Relaxed structures from a DFT study of these cases:
- an O vacancy with added 2 H near the interface of amorphous HfO2 on amorphous InGa3Zn2O8
- an O vacancy near the interface of amorphous HfO2 on amorphous InGa3Zn2O8

They can include metastable forms and reference structures, such as a clean host or a free molecule. Learned potentials proposed many of the starting structures, and made any amorphous part.

A periodic cell (Ga30H2Hf40In10O159Zn20, charge +1, net moment 1 μB), relaxed in r2SCAN:
261
Lattice="11 0 0 0 11 0 0 0 25.96" pbc="T T T"
O 8.193 1.432 0.009
O 6.213 8.425 0.034
Ga 0.83 4.873 0.167
O 0.614 1.342 0.393
Ga 1.797 9.409 0.538
O 4.174 0.039 0.68
Zn 4.729 1.924 0.823
O 4.465 5.798 0.788
O 10.254 5.876 0.943
O 0.393 8.214 0.86
O 3.409 8.513 0.968
In 9.767 2.439 1.123
O 7.78 9.895 1.283
O 1.789 5.62 1.644
Zn 7.35 0.778 1.663
O 7.163 5.87 1.702
Zn 7.082 8 1.783
In 9.846 9.796 1.816
O 1.162 10.43 1.96
Ga 1.444 1.331 2.118
O 3.167 2.132 2.144
Zn 5.616 4.678 2.071
Ga 4.458 9.863 2.128
O 5.968 2.693 2.322
O 0.593 3.112 2.301
Ga 0.455 6.859 2.253
O 9.054 7.759 2.396
O 9.298 0.853 2.534
Zn 2.554 3.959 2.531
Ga 8.858 5.697 2.549
In 3.416 6.845 2.558
O 8.988 3.774 2.672
O 5.834 0.096 2.841
O 5.201 8.138 2.895
O 1.649 7.957 3.153
O 4.147 4.906 3.377
Zn 4.592 1.712 3.481
Zn 7.524 2.941 3.618
O 10.605 5.862 3.595
O 3.401 10.209 3.655
Ga 10.977 4.069 3.771
Ga 1.449 9.735 3.764
O 1.093 0.853 4.004
O 10.423 9.642 3.998
O 8.149 6.064 4.334
Ga 6.865 10.641 4.293
In 9.205 7.905 4.541
In 10.008 0.75 4.617
O 1.886 3.998 4.55
O 7.258 8.883 4.586
Ga 5.624 7.973 4.701
O 3.075 6.716 4.879
O 6.48 3.603 5.049
O 7.97 0.873 5.116
O 10.371 2.942 5.098
Ga 3.425 4.976 5.157
O 3.724 1.552 5.304
Ga 3.85 10.559 5.471
In 1.707 2.113 5.551
Ga 7.138 5.213 5.575
O 5.76 6.449 5.685
O 1.866 9.521 5.66
O 5.671 10.985 5.663
Ga 2.714 7.929 6.133
O 4.466 8.741 6.096
Zn 5.076 2.809 6.201
O 9.815 8.027 6.508
O 10.829 0.432 6.615
O 4.017 4.362 6.8
Zn 0.11 9.468 6.758
Ga 7.006 0.548 6.875
Ga 10.412 3.59 6.851
O 10.598 5.364 7.105
O 7.978 5.169 7.236
O 1.117 2.969 7.31
Zn 5.619 7.35 7.368
O 6.313 2.138 7.519
H 3.052 10.882 7.465
Ga 9.169 6.643 7.586
O 2.046 7.447 7.747
O 9.25 2.53 7.759
O 8.386 10.713 7.833
H 5.215 9.951 7.964
Ga 9.862 0.807 8.177
O 7.424 7.615 8.16
Zn 0.947 5.888 8.299
O 6.004 10.416 8.274
In 7.65 3.551 8.639
O 0.559 9.741 8.688
Ga 4.16 4.624 8.754
O 4.561 6.654 8.809
Ga 2.34 10.343 8.803
Ga 7.598 9.329 8.874
Zn 1.757 2.58 8.997
O 3.767 2.807 9.126
Zn 5.409 1.568 9.171
O 10.236 6.856 9.226
O 5.973 4.583 9.486
Ga 2.9 7.388 9.457
O 2.416 5.424 9.572
O 3.58 9.167 9.559
O 1.983 0.745 9.915
O 9.892 0.962 10.05
Ga 10.822 8.646 10.01
O 7.138 2.021 10.086
In 6.323 6.593 10.123
O 9.026 9.241 10.159
O 6.444 8.848 10.407
O 8.847 4.13 10.459
O 1.427 7.78 10.625
O 4.812 0.61 10.688
O 1.155 3.094 10.745
Ga 9.554 5.836 10.684
Ga 4.867 9.809 10.803
Ga 8.281 0.896 11.006
Zn 0.5 0.383 11.072
O 8.119 6.82 11.144
In 3.311 1.947 11.201
Ga 1.863 4.757 11.401
Zn 7.261 3.453 11.562
O 3.57 3.985 11.655
O 10.996 5.283 11.673
Ga 7.971 8.754 11.684
O 5.095 6.661 11.819
O 0.155 9.563 11.854
In 10.283 3.094 11.991
O 7.67 10.627 12.191
O 8.348 2.05 12.503
Ga 4.739 5.043 12.506
Ga 1.173 7.997 12.509
O 4.574 9.31 12.492
O 0.015 1.244 12.77
O 2.139 6.279 12.835
O 2.855 0.894 12.93
O 6.253 4.119 12.96
Zn 5.743 7.944 13.229
O 1.313 3.677 13.31
O 10.613 7.359 13.394
O 7.635 8.184 13.377
Zn 10.41 10.388 13.442
Zn 3.463 10.179 13.683
O 9.73 4.144 13.803
Hf 0.271 5.468 13.861
Hf 7.42 0.765 14.078
Hf 1.564 1.891 14.085
O 2.122 8.584 14.082
O 4.318 5.214 14.355
Zn 8.956 7.405 14.549
O 5.731 1.999 14.69
Hf 3.187 6.882 14.727
O 8.954 10.65 14.703
Hf 5.766 3.992 15.026
O 4.938 7.887 14.987
O 0.572 10.801 15.039
O 8.458 2.099 15.332
O 6.131 10.585 15.264
O 1.674 5.618 15.373
O 3.022 2.394 15.49
O 7.357 5.029 15.58
O 10.088 5.913 15.603
O 3.314 10.535 15.567
O 0.373 2.212 15.722
Hf 9.156 4.04 15.806
Hf 9.953 0.83 16.086
Hf 4.607 0.968 16.104
O 7.955 7.845 16.16
Hf 1.559 9.438 16.164
Hf 6.175 8.839 16.425
O 2.696 7.645 16.611
O 10.99 8.08 16.692
O 5.415 3.946 17.016
Hf 1.828 2.977 17.133
O 10.963 4.103 17.073
Hf 0.687 6.18 17.074
O 10.154 10.363 17.477
O 5.956 1.207 17.597
O 5.485 7.177 17.566
O 8.449 4.261 17.725
Hf 9.141 8.478 17.732
Hf 6.859 5.615 17.788
O 9.525 1.819 17.864
O 3.502 1.866 17.881
O 4.954 9.708 17.924
O 7.51 9.695 17.877
O 2.156 10.054 17.911
O 2.188 4.807 18.016
Hf 3.688 8.076 18.433
O 1.054 1.756 18.537
O 8.243 6.838 18.689
Hf 5.276 2.838 18.782
Hf 10.053 3.638 18.904
O 10.754 5.759 18.913
O 1.658 7.507 18.996
Hf 10.071 0.403 19.232
Hf 6.402 10.927 19.188
Hf 2.68 0.488 19.304
O 6.096 4.754 19.419
O 10.134 8.438 19.541
O 3.837 6.439 19.657
O 6.913 2.097 19.788
Hf 1.778 5.61 19.914
O 4.63 0.93 19.984
O 3.268 9.413 20.098
O 8.351 10.802 20.095
O 0.773 10.787 20.181
O 0.737 3.884 20.322
O 8.876 4.527 20.303
O 9.87 2.065 20.438
O 4.187 3.439 20.422
Hf 9.454 6.513 20.45
Hf 0.97 8.769 20.498
O 6.122 9.742 20.9
O 2.37 1.581 21.129
Hf 4.734 5.326 21.156
Hf 7.584 3.27 21.262
O 0.396 6.792 21.276
O 8.041 7.693 21.329
Hf 0.564 2.264 21.509
O 2.657 5.6 21.742
Hf 8.071 9.648 21.782
Hf 4.371 9.046 21.866
O 10.233 9.476 21.923
Hf 4.211 2.006 21.98
O 6.623 4.914 21.988
O 5.271 7.178 22.007
O 2.277 8.447 22.144
O 6.217 2.148 22.513
O 9.113 5.756 22.535
O 4.252 10.968 22.535
O 8.705 2.782 22.898
O 4.221 3.968 22.892
Hf 7.198 6.696 22.951
O 0.508 3.465 23.109
Hf 1.62 6.776 23.06
O 0.407 0.948 23.234
O 7.07 8.752 23.434
O 8.612 10.787 23.471
Hf 10.636 10.16 23.715
Hf 9.691 4.33 23.799
O 3.172 1.727 24.035
O 0.339 8.223 23.966
O 4.228 8.918 24.034
Hf 7.121 2.228 24.384
O 3.068 6.358 24.422
O 0.274 5.801 24.493
O 5.745 5.987 24.49
Hf 3.91 10.857 24.552
Hf 1.269 2.174 24.665
Hf 4.116 4.509 24.749
O 6.078 0.337 24.773
O 8.365 6.808 24.783
O 8.013 4.019 24.948
O 1.898 10.329 24.931
Hf 7.469 9.892 25.097
O 5.455 3.069 25.394
Hf 10.162 7.379 25.36
Hf 4.575 7.466 25.408
O 9.575 9.449 25.431
O 10.648 3.504 25.512
O 2.313 3.836 25.497
Zn 7.209 5.534 25.786

A periodic cell (Ga30H2Hf40In10O159Zn20, charge +2), relaxed in r2SCAN:
261
Lattice="11 0 0 0 11 0 0 0 25.96" pbc="T T T"
O 8.162 1.456 0.005
O 6.196 8.44 0.027
Ga 0.819 4.886 0.151
O 0.641 1.355 0.366
Ga 1.777 9.399 0.53
O 4.154 0.046 0.673
Zn 4.704 1.924 0.796
O 4.454 5.811 0.795
O 10.232 5.874 0.948
O 0.366 8.211 0.876
O 3.395 8.518 0.974
In 9.76 2.444 1.083
O 7.727 9.936 1.29
O 1.771 5.62 1.639
Zn 7.325 0.815 1.671
O 7.132 5.841 1.682
Zn 7.046 8.012 1.76
In 9.815 9.789 1.76
O 1.154 10.425 1.947
Ga 1.425 1.318 2.096
O 3.146 2.141 2.139
Zn 5.621 4.637 2.064
Ga 4.434 9.869 2.118
O 6.004 2.658 2.32
O 0.576 3.105 2.297
Ga 0.44 6.842 2.258
O 9.425 0.824 2.4
O 8.972 7.761 2.373
Zn 2.508 3.962 2.525
Ga 8.805 5.712 2.54
In 3.418 6.831 2.535
O 8.98 3.773 2.72
O 5.777 0.086 2.862
O 5.204 8.145 2.882
O 1.638 7.931 3.159
Zn 4.592 1.722 3.433
O 4.149 4.871 3.354
O 10.549 5.873 3.596
O 3.341 10.228 3.617
Zn 7.539 2.863 3.737
Ga 10.823 4.052 3.7
Ga 1.401 9.713 3.737
O 10.371 9.619 3.941
O 1.072 0.843 4.004
O 8.065 6.097 4.314
Ga 6.872 10.722 4.302
In 9.982 0.733 4.532
O 1.871 4.051 4.533
In 9.144 7.919 4.52
O 7.238 8.971 4.645
O 7.946 1.125 4.67
Ga 5.607 8.017 4.686
O 3.145 6.718 4.838
O 10.382 2.92 5.082
O 6.398 3.672 5.07
Ga 3.426 4.971 5.121
O 3.714 1.568 5.256
In 1.709 2.184 5.448
Ga 3.834 10.594 5.391
Ga 7.076 5.271 5.597
O 1.746 9.489 5.628
O 5.667 0.07 5.657
O 5.809 6.601 5.809
O 4.364 8.828 5.924
Ga 2.677 7.941 6.052
Zn 5.086 2.785 6.218
O 9.769 7.954 6.492
O 10.498 0.259 6.57
Ga 10.385 3.534 6.841
O 3.988 4.349 6.766
Zn 0.062 9.398 6.756
Ga 6.518 0.253 7.246
O 8.031 5.093 7.182
O 10.635 5.289 7.165
O 1.026 2.748 7.277
Zn 5.659 7.633 7.425
H 3.005 10.903 7.4
O 6.16 1.999 7.621
Ga 9.195 6.566 7.594
O 9.167 2.505 7.716
O 2.097 7.439 7.704
O 8.098 10.687 7.991
Ga 9.652 0.764 8.118
O 5.812 9.672 8.056
Zn 0.97 5.92 8.311
O 7.521 7.455 8.29
H 4.927 9.626 8.499
In 7.653 3.553 8.644
Ga 4.127 4.699 8.686
O 0.577 9.689 8.669
O 4.601 6.715 8.795
Ga 2.322 10.372 8.763
Zn 1.712 2.586 8.974
Ga 7.667 9.156 8.991
O 3.677 2.908 9.135
O 10.288 6.844 9.24
Zn 5.338 1.931 9.395
O 5.934 4.56 9.389
Ga 2.944 7.429 9.425
O 3.632 9.236 9.512
O 2.447 5.463 9.56
O 1.939 0.746 9.895
O 9.811 0.9 9.981
Ga 10.881 8.616 10.029
In 6.341 6.534 10.128
O 7.129 2.097 10.155
O 9.082 9.182 10.233
O 8.858 4.155 10.434
O 6.46 8.859 10.469
O 4.755 0.626 10.634
O 1.512 7.802 10.629
O 1.164 3.112 10.733
Ga 9.572 5.85 10.703
Ga 4.88 9.842 10.873
Zn 0.422 0.344 11
Ga 8.259 0.913 11.024
In 3.192 1.935 11.235
O 8.118 6.798 11.19
Ga 1.886 4.788 11.381
Zn 7.386 3.519 11.655
O 3.557 3.963 11.686
O 0.022 5.287 11.671
O 5.111 6.627 11.814
Ga 7.99 8.742 11.751
O 0.185 9.54 11.858
In 10.342 3.095 12.041
O 7.64 10.636 12.198
O 8.408 2.046 12.515
Ga 4.732 5.019 12.527
Ga 1.199 7.985 12.525
O 4.561 9.276 12.517
O 0.046 1.205 12.717
O 2.155 6.262 12.841
O 2.876 0.866 12.963
O 6.263 4.122 12.975
Zn 5.747 7.898 13.24
O 1.271 3.626 13.322
O 10.624 7.346 13.389
O 7.635 8.178 13.43
Zn 10.437 10.384 13.444
Zn 3.47 10.15 13.726
O 9.701 4.176 13.794
Hf 0.283 5.458 13.871
Hf 7.413 0.757 14.101
Hf 1.552 1.834 14.119
O 2.122 8.572 14.101
O 4.331 5.21 14.372
Zn 8.964 7.365 14.581
O 5.723 2 14.701
O 8.973 10.654 14.693
Hf 3.192 6.875 14.754
Hf 5.786 3.993 15.046
O 4.941 7.885 14.995
O 0.603 10.842 15.036
O 8.439 2.098 15.34
O 6.136 10.582 15.267
O 1.681 5.602 15.385
O 2.994 2.373 15.499
O 7.377 5.029 15.589
O 10.101 5.905 15.609
O 3.315 10.522 15.596
O 0.318 2.254 15.708
Hf 9.174 4.027 15.822
Hf 9.945 0.838 16.095
Hf 4.601 0.969 16.116
O 7.953 7.826 16.185
Hf 1.543 9.442 16.191
Hf 6.181 8.836 16.44
O 2.688 7.649 16.623
O 10.985 8.076 16.691
O 5.416 3.961 17.026
Hf 1.82 2.99 17.139
O 10.969 4.113 17.096
Hf 0.695 6.183 17.091
O 10.192 10.363 17.468
O 5.952 1.214 17.597
O 5.485 7.179 17.573
O 8.456 4.268 17.732
Hf 9.145 8.483 17.742
Hf 6.868 5.623 17.799
O 9.514 1.819 17.865
O 3.501 1.879 17.885
O 4.964 9.709 17.934
O 7.526 9.717 17.866
O 2.156 10.049 17.928
O 2.194 4.814 18.024
Hf 3.689 8.08 18.444
O 1.05 1.753 18.522
O 8.244 6.849 18.706
Hf 5.274 2.846 18.787
Hf 10.052 3.644 18.92
O 10.753 5.771 18.924
O 1.658 7.511 19.003
Hf 10.071 0.401 19.231
Hf 6.405 10.938 19.191
Hf 2.681 0.498 19.308
O 6.114 4.753 19.434
O 10.136 8.456 19.546
O 3.838 6.442 19.662
O 6.912 2.1 19.785
Hf 1.777 5.616 19.926
O 4.63 0.94 19.985
O 3.268 9.418 20.103
O 8.351 10.809 20.096
O 0.774 10.8 20.186
O 0.741 3.884 20.318
O 8.883 4.536 20.319
O 9.875 2.065 20.43
O 4.187 3.451 20.425
Hf 9.453 6.527 20.461
Hf 0.973 8.783 20.503
O 6.12 9.758 20.901
O 2.37 1.59 21.123
Hf 4.729 5.336 21.165
Hf 7.561 3.292 21.253
O 0.393 6.804 21.282
O 8.041 7.714 21.335
Hf 0.561 2.261 21.505
O 2.654 5.617 21.752
Hf 8.068 9.667 21.79
Hf 4.372 9.058 21.866
O 10.23 9.496 21.931
Hf 4.206 2.015 21.979
O 6.615 4.931 22.001
O 5.268 7.191 22.006
O 2.267 8.465 22.153
O 6.207 2.161 22.507
O 9.107 5.781 22.544
O 4.242 10.978 22.534
O 8.69 2.793 22.883
O 4.211 3.975 22.895
Hf 7.188 6.721 22.951
O 0.501 3.478 23.096
Hf 1.608 6.796 23.063
O 0.41 0.955 23.229
O 7.055 8.778 23.434
O 8.609 10.802 23.487
Hf 10.633 10.174 23.724
Hf 9.683 4.334 23.778
O 3.172 1.737 24.039
O 0.315 8.231 23.976
O 4.222 8.924 24.03
Hf 7.107 2.248 24.376
O 3.048 6.37 24.433
O 0.257 5.812 24.494
O 5.725 5.999 24.488
Hf 3.892 10.858 24.546
Hf 1.272 2.196 24.648
Hf 4.103 4.525 24.747
O 6.055 0.359 24.771
O 8.338 6.834 24.79
O 8.01 4.03 24.938
O 1.883 10.31 24.921
Hf 7.447 9.92 25.099
O 5.446 3.095 25.411
Hf 10.139 7.38 25.364
Hf 4.562 7.475 25.403
O 10.639 3.515 25.499
O 2.304 3.852 25.496
O 9.559 9.463 25.454
Zn 7.191 5.537 25.767

A periodic cell (Ga30H2Hf40In10O159Zn20), relaxed in r2SCAN:
261
Lattice="11 0 0 0 11 0 0 0 25.96" pbc="T T T"
O 6.271 8.369 0.008
Ga 0.839 4.851 0.186
O 0.596 1.33 0.335
Ga 1.794 9.331 0.519
O 4.286 0.005 0.645
O 4.492 5.753 0.759
O 0.526 8.025 0.791
O 3.433 8.456 0.919
Zn 4.774 1.901 1
O 10.237 5.827 0.969
In 9.706 2.429 1.069
O 7.651 9.982 1.308
Zn 7.256 0.862 1.697
O 1.802 5.533 1.681
O 7.151 5.821 1.697
Zn 7.044 7.981 1.787
In 9.743 9.832 1.777
O 0.975 10.369 1.861
Ga 1.387 1.283 2.06
O 6.286 2.631 2.118
Zn 5.671 4.572 2.123
Ga 4.475 9.779 2.066
O 3.14 2.03 2.178
O 0.586 3.056 2.3
Ga 0.483 6.79 2.264
O 8.997 7.789 2.301
O 9.319 0.868 2.475
Ga 8.847 5.679 2.518
In 3.45 6.787 2.52
Zn 2.56 3.864 2.596
O 9.033 3.758 2.719
O 5.216 8.101 2.882
O 5.719 0.072 2.995
O 1.665 7.892 3.154
O 4.153 4.868 3.357
O 3.238 10.202 3.364
O 10.567 5.851 3.597
Ga 1.434 9.694 3.64
Zn 4.007 0.967 3.71
Zn 7.546 2.868 3.672
Ga 10.888 4.032 3.725
O 10.357 9.61 3.913
O 1.127 0.806 3.992
O 8.079 6.125 4.253
In 10.046 0.713 4.533
In 9.098 7.944 4.477
Ga 6.751 10.766 4.471
O 1.842 4.062 4.565
O 7.206 9.006 4.612
Ga 5.555 8.08 4.728
O 8.003 1.127 4.917
O 6.424 3.731 4.936
O 3.213 6.749 4.883
O 10.407 2.885 5.091
Ga 3.419 4.975 5.154
O 3.742 1.822 5.352
In 1.751 2.155 5.522
Ga 7.098 5.293 5.537
O 1.559 9.323 5.605
O 5.851 6.632 5.799
O 4.332 8.962 5.882
O 5.948 0.27 6.017
Ga 2.78 7.943 6.148
H 1.974 10.074 6.104
Zn 5.105 2.883 6.154
O 9.72 7.829 6.448
O 10.538 0.187 6.525
Ga 7.496 1.112 6.828
O 4.013 4.45 6.819
Zn 10.877 9.282 6.823
Ga 10.34 3.411 6.88
O 8.037 5.056 7.117
Ga 4.717 10.394 7.118
O 0.958 2.617 7.346
O 10.591 5.145 7.327
O 6.38 2.418 7.522
Zn 5.738 7.452 7.514
O 9.075 2.272 7.617
Ga 9.171 6.508 7.64
O 2.037 7.442 7.738
O 5.883 9.3 8.003
O 8.19 10.805 8.016
H 4.499 0.669 8.066
Ga 9.932 0.525 8.282
Zn 0.946 5.883 8.394
O 7.602 7.36 8.415
Ga 2.346 10.365 8.542
In 7.694 3.633 8.683
O 0.277 9.88 8.692
Ga 4.201 4.71 8.774
O 4.563 6.65 8.868
Ga 7.534 9.225 8.867
Zn 1.811 2.567 8.987
Zn 5.413 1.656 9.118
O 3.78 2.912 9.157
O 10.273 6.865 9.244
Ga 2.896 7.428 9.479
O 6.01 4.616 9.583
O 2.42 5.462 9.634
O 3.456 9.2 9.679
O 2.049 0.71 9.835
Ga 10.772 8.69 10.049
O 9.921 1.026 10.096
O 7.146 2.058 10.076
In 6.368 6.611 10.212
O 8.981 9.263 10.191
O 8.873 4.175 10.432
O 6.443 8.856 10.5
O 1.358 7.796 10.619
O 4.938 0.625 10.7
O 1.168 3.08 10.733
Ga 9.578 5.887 10.716
Ga 4.825 9.809 10.793
Ga 8.275 0.916 10.991
Zn 0.591 0.416 11.056
In 3.372 1.911 11.161
O 8.161 6.828 11.294
Ga 1.882 4.732 11.413
Zn 7.24 3.467 11.548
O 3.578 3.95 11.707
O 0.011 5.268 11.678
Ga 7.961 8.793 11.731
O 5.096 6.674 11.877
O 0.163 9.613 11.867
In 10.287 3.095 11.963
O 7.698 10.675 12.222
O 8.358 2.088 12.489
Ga 4.74 5.041 12.516
Ga 1.17 8.027 12.501
O 4.579 9.35 12.513
O 0.052 1.273 12.772
O 2.146 6.309 12.836
O 2.868 0.912 12.911
O 6.265 4.135 12.976
Zn 5.734 7.985 13.249
O 1.341 3.714 13.307
O 10.611 7.375 13.378
O 7.617 8.265 13.441
Zn 10.411 10.442 13.433
Zn 3.453 10.201 13.687
O 9.751 4.15 13.797
Hf 0.276 5.49 13.848
Hf 7.434 0.784 14.076
Hf 1.598 1.934 14.066
O 2.116 8.603 14.089
O 4.313 5.223 14.37
Zn 8.958 7.436 14.543
O 5.747 2.009 14.689
Hf 3.186 6.895 14.718
O 8.963 10.674 14.715
Hf 5.758 4.001 15.028
O 4.929 7.907 15.01
O 0.564 10.791 15.049
O 8.484 2.123 15.329
O 6.144 10.603 15.284
O 1.674 5.632 15.368
O 3.058 2.429 15.483
O 7.344 5.053 15.579
O 10.086 5.94 15.592
O 3.316 10.562 15.572
O 0.422 2.2 15.721
Hf 9.146 4.075 15.783
Hf 9.97 0.845 16.089
Hf 4.622 0.983 16.104
O 7.958 7.858 16.171
Hf 1.564 9.445 16.159
Hf 6.18 8.849 16.432
O 2.692 7.645 16.615
O 10.993 8.094 16.699
O 5.424 3.937 17.022
O 10.962 4.107 17.048
Hf 1.84 2.986 17.125
Hf 0.69 6.192 17.066
O 10.144 10.373 17.485
O 5.955 1.2 17.612
O 5.485 7.175 17.571
O 8.448 4.263 17.708
Hf 9.143 8.486 17.738
Hf 6.856 5.616 17.792
O 9.525 1.82 17.872
O 3.503 1.872 17.882
O 4.959 9.698 17.948
O 7.509 9.698 17.901
O 2.163 10.063 17.91
O 2.186 4.816 18.012
Hf 3.687 8.075 18.433
O 1.054 1.773 18.535
O 8.244 6.838 18.684
Hf 5.278 2.837 18.79
Hf 10.053 3.638 18.883
O 10.755 5.761 18.899
O 1.656 7.511 18.997
Hf 10.062 0.402 19.241
Hf 6.4 10.925 19.21
Hf 2.668 0.498 19.302
O 6.086 4.758 19.419
O 10.136 8.441 19.546
O 3.833 6.443 19.671
O 6.912 2.089 19.792
Hf 1.777 5.616 19.912
O 4.621 0.928 19.989
O 3.254 9.407 20.106
O 8.353 10.801 20.119
O 0.771 10.787 20.169
O 0.725 3.895 20.316
O 8.859 4.518 20.263
O 9.855 2.071 20.447
O 4.181 3.441 20.422
Hf 9.459 6.498 20.434
Hf 0.972 8.771 20.509
O 6.132 9.745 20.939
O 2.351 1.603 21.123
Hf 4.731 5.319 21.169
Hf 7.601 3.26 21.266
O 0.4 6.789 21.269
O 8.049 7.686 21.315
Hf 0.546 2.289 21.514
O 2.649 5.589 21.746
Hf 8.093 9.628 21.801
Hf 4.362 9.042 21.867
O 10.257 9.484 21.927
Hf 4.198 2.004 21.98
O 6.626 4.899 21.981
O 5.284 7.176 22.013
O 2.269 8.439 22.166
O 6.211 2.14 22.496
O 9.124 5.719 22.469
O 4.215 10.963 22.52
O 8.681 2.811 22.929
O 4.222 3.963 22.898
Hf 7.221 6.674 22.934
O 0.454 3.48 23.118
Hf 1.611 6.759 23.068
O 0.417 0.933 23.218
O 7.176 8.703 23.485
O 8.653 10.756 23.494
Hf 10.646 10.154 23.732
Hf 9.632 4.376 23.859
O 3.147 1.719 24.015
O 0.286 8.196 23.956
O 4.27 8.921 24.026
Hf 7.087 2.2 24.389
O 3.078 6.353 24.411
O 0.288 5.787 24.518
O 5.761 5.948 24.463
Hf 3.906 10.863 24.548
Hf 1.251 2.194 24.637
O 6.065 0.313 24.678
O 8.441 6.572 24.733
Hf 4.122 4.474 24.776
O 1.911 10.278 24.932
O 8.013 3.923 25.06
Hf 7.467 9.944 25.131
O 5.406 3.001 25.404
Hf 10.158 7.349 25.387
Hf 4.607 7.441 25.366
O 10.643 3.504 25.523
O 2.309 3.824 25.492
O 9.576 9.41 25.512
Zn 7.162 5.472 25.795
O 8.207 1.296 25.881
